Relaxed point defects in Ba5Ge2N6 (C2/c)

Each is one defect in a periodic cell, named by the atoms that it adds and removes. Nearby atoms may have rearranged, and its site needn't be the most stable one. Unless it was free, the lattice is the bulk crystal's, which may come from another functional.

As in place of one Ge atom (AsBa30Ge11N36, charge +1), relaxed in r2SCAN:
78
Lattice="10.6468 0 -0.0289 5.3234 10.5339 -0.0144 -2.3608 0 14.0886" pbc="T T T"
Ba 10.042 5.406 0.046
Ba 4.725 1.89 0.088
Ba 4.73 8.899 0.072
N 8.251 0.633 0.82
N 2.924 4.12 0.822
N 8.253 7.641 0.79
Ge 8.069 2.602 1.033
Ge 13.401 6.093 1.015
Ge 8.073 9.603 1.022
N 9.683 3.211 1.73
N 4.368 6.691 1.749
N 9.678 10.228 1.727
N 11.882 6.596 2.025
N 6.556 10.099 2.043
N 6.559 3.125 2.056
Ba 11.798 4.052 2.923
Ba 6.474 0.549 2.983
Ba 6.497 7.535 2.969
Ba 10.018 0.791 3.407
Ba 4.694 4.32 3.474
Ba 10.047 7.824 3.473
Ba 2.973 0.524 4.005
Ba 8.299 4.023 4.041
Ba 13.615 7.56 4.001
N 13.539 10.126 4.933
N 2.826 3.082 5.021
N 8.234 6.584 4.953
N 10.4 10.198 5.242
N 10.474 3.136 5.254
N 5.092 6.669 5.26
Ge 12.022 9.602 5.94
As 1.37 2.562 5.974
Ge 6.713 6.077 5.961
N 1.242 0.68 6.204
N 6.562 4.107 6.212
N 11.88 7.638 6.189
Ba 4.782 1.872 6.947
Ba 10.07 5.407 6.935
Ba 4.718 8.901 6.924
Ba 8.843 1.609 7.135
Ba 3.58 5.149 7.142
Ba 8.884 8.637 7.125
N 1.633 2.928 7.767
N 7.051 6.409 7.831
N 12.348 9.938 7.817
Ge 1.57 0.938 8.106
Ge 6.906 4.443 8.086
Ge 12.221 7.964 8.061
N 3.195 0.392 8.786
N 8.526 3.843 8.782
N 3.199 7.374 8.78
N 0.058 0.416 9.08
N 5.389 3.927 9.098
N 10.706 7.436 9.068
Ba 0.009 2.99 10.045
Ba 5.327 6.498 10.022
Ba 10.636 9.997 10.023
Ba 8.893 6.211 10.567
Ba 3.573 9.72 10.585
Ba 3.618 2.707 10.66
Ba 7.14 2.962 11.06
Ba 1.805 6.486 11.076
Ba 7.126 10.007 11.076
N 7.051 0.404 12.014
N 1.737 3.927 12.021
N 7.056 7.451 11.995
N 3.925 0.31 12.334
N 9.257 3.813 12.298
N 3.923 7.338 12.312
Ge 5.54 0.92 13.029
Ge 0.217 4.432 13.031
Ge 5.537 7.951 13.005
N 5.359 2.892 13.244
N 10.694 6.397 13.23
N 5.358 9.92 13.237
Ba 8.886 1.615 13.956
Ba 3.56 5.139 13.981
Ba 8.879 8.641 13.974

As in place of one Ge atom (AsBa30Ge11N36, charge -1), relaxed in r2SCAN:
78
Lattice="10.6468 0 -0.0289 5.3234 10.5339 -0.0144 -2.3608 0 14.0886" pbc="T T T"
Ba 10.048 5.426 0.045
Ba 4.755 8.937 0.047
Ba 4.718 1.893 0.114
N 8.199 0.647 0.831
N 2.95 4.148 0.78
N 8.284 7.685 0.837
Ge 8.077 2.618 1.014
Ge 13.387 6.117 0.988
Ge 8.073 9.656 1.088
N 9.71 3.213 1.678
N 4.345 6.757 1.699
N 9.664 10.271 1.811
N 6.593 3.193 2.023
N 11.866 6.584 2.021
N 6.523 10.147 2.041
Ba 11.851 4 2.862
Ba 6.472 7.595 2.992
Ba 6.377 0.669 3.101
Ba 9.94 0.785 3.353
Ba 4.731 4.362 3.496
Ba 10.026 7.894 3.476
Ba 8.367 4.024 4.033
Ba 13.572 7.565 4.007
Ba 2.759 0.557 4.239
N 8.237 6.569 4.918
N 13.496 10.158 4.94
N 2.956 3.115 4.959
N 10.513 2.922 5.179
N 5.091 6.628 5.177
N 10.387 10.224 5.309
Ge 6.707 6.062 5.914
As 1.444 3.441 6.019
Ge 12.01 9.636 6.002
N 6.608 4.092 6.186
N 11.952 7.675 6.225
N 6.797 10.342 6.371
Ba 10.026 5.575 6.917
Ba 4.712 8.878 6.893
Ba 4.631 1.914 6.968
Ba 8.913 1.645 7.061
Ba 8.754 8.709 7.094
Ba 3.676 5.277 7.159
N 1.774 2.694 7.702
N 6.915 6.41 7.791
N 12.38 9.93 7.892
Ge 1.585 0.775 7.97
Ge 6.909 4.447 8.065
Ge 12.238 7.957 8.101
N 8.549 3.911 8.765
N 3.178 0.376 8.924
N 3.201 7.366 8.873
N 0.012 0.466 9.05
N 5.42 3.908 9.103
N 10.737 7.369 9.1
Ba 0.078 3.027 9.901
Ba 10.571 9.934 10.047
Ba 5.36 6.498 10.066
Ba 3.507 9.75 10.429
Ba 3.618 2.676 10.619
Ba 8.92 6.209 10.611
Ba 7.171 2.908 11
Ba 1.836 6.505 11.112
Ba 7.051 10.078 11.067
N 7.02 0.38 12.025
N 1.744 3.93 12.002
N 7.072 7.499 12.022
N 9.265 3.796 12.265
N 3.887 0.326 12.365
N 3.955 7.364 12.36
Ge 5.516 0.925 13.029
Ge 0.216 4.427 12.995
Ge 5.559 8.003 13.047
N 5.385 2.904 13.217
N 10.637 6.398 13.202
N 5.395 9.964 13.301
Ba 8.879 1.618 13.905
Ba 3.553 5.137 13.994
Ba 8.86 8.691 14

As in place of one Ge atom (AsBa30Ge11N36, atomic moments summing to 0.6 μB), relaxed in r2SCAN:
78
Lattice="10.6468 0 -0.0289 5.3234 10.5339 -0.0144 -2.3608 0 14.0886" pbc="T T T"
Ba 10.036 5.432 0.04
Ba 4.755 8.928 0.039
Ba 4.722 1.897 0.117
N 8.206 0.653 0.837
N 2.959 4.149 0.791
N 8.281 7.687 0.829
Ge 8.077 2.625 1.016
Ge 13.393 6.12 0.989
Ge 8.071 9.654 1.081
N 9.709 3.216 1.689
N 4.352 6.751 1.707
N 9.659 10.274 1.809
N 6.6 3.21 2.038
N 11.869 6.57 2.025
N 6.526 10.141 2.049
Ba 11.847 4.003 2.826
Ba 6.479 7.589 2.98
Ba 6.383 0.664 3.09
Ba 9.923 0.772 3.316
Ba 4.73 4.383 3.462
Ba 10.029 7.882 3.466
Ba 8.363 4.031 4.027
Ba 13.578 7.562 4.003
Ba 2.79 0.567 4.189
N 8.239 6.566 4.916
N 13.489 10.146 4.933
N 2.93 3.157 4.985
N 10.517 2.893 5.208
N 5.093 6.617 5.182
N 10.375 10.221 5.295
Ge 6.711 6.054 5.914
As 1.439 3.274 6.014
Ge 11.997 9.618 5.984
N 6.621 4.082 6.187
N 11.932 7.654 6.213
N 6.838 10.393 6.365
Ba 4.721 8.888 6.878
Ba 4.652 1.893 6.989
Ba 10.007 5.586 6.953
Ba 8.815 1.623 7.095
Ba 8.734 8.72 7.084
Ba 3.69 5.266 7.17
N 1.791 2.744 7.721
N 6.945 6.405 7.788
N 12.362 9.927 7.874
Ge 1.572 0.775 7.989
Ge 6.917 4.446 8.068
Ge 12.232 7.953 8.09
N 8.554 3.894 8.767
N 3.171 0.432 8.932
N 3.203 7.367 8.851
N -0.001 0.481 9.036
N 5.424 3.916 9.102
N 10.732 7.368 9.093
Ba 0.069 3.027 9.932
Ba 10.564 9.937 10.048
Ba 5.366 6.514 10.058
Ba 3.509 9.741 10.435
Ba 8.93 6.216 10.635
Ba 3.64 2.694 10.659
Ba 7.169 2.921 11.015
Ba 1.838 6.5 11.104
Ba 7.051 10.088 11.086
N 7.02 0.38 12.019
N 1.75 3.935 12.01
N 7.073 7.511 12.018
N 9.273 3.798 12.272
N 3.954 7.369 12.345
N 3.891 0.326 12.367
Ge 5.52 0.924 13.033
Ge 0.223 4.431 13.005
Ge 5.556 8.007 13.04
N 5.381 2.905 13.223
N 10.642 6.401 13.207
N 5.385 9.968 13.296
Ba 8.883 1.614 13.899
Ba 3.563 5.146 13.982
Ba 8.864 8.692 14.004
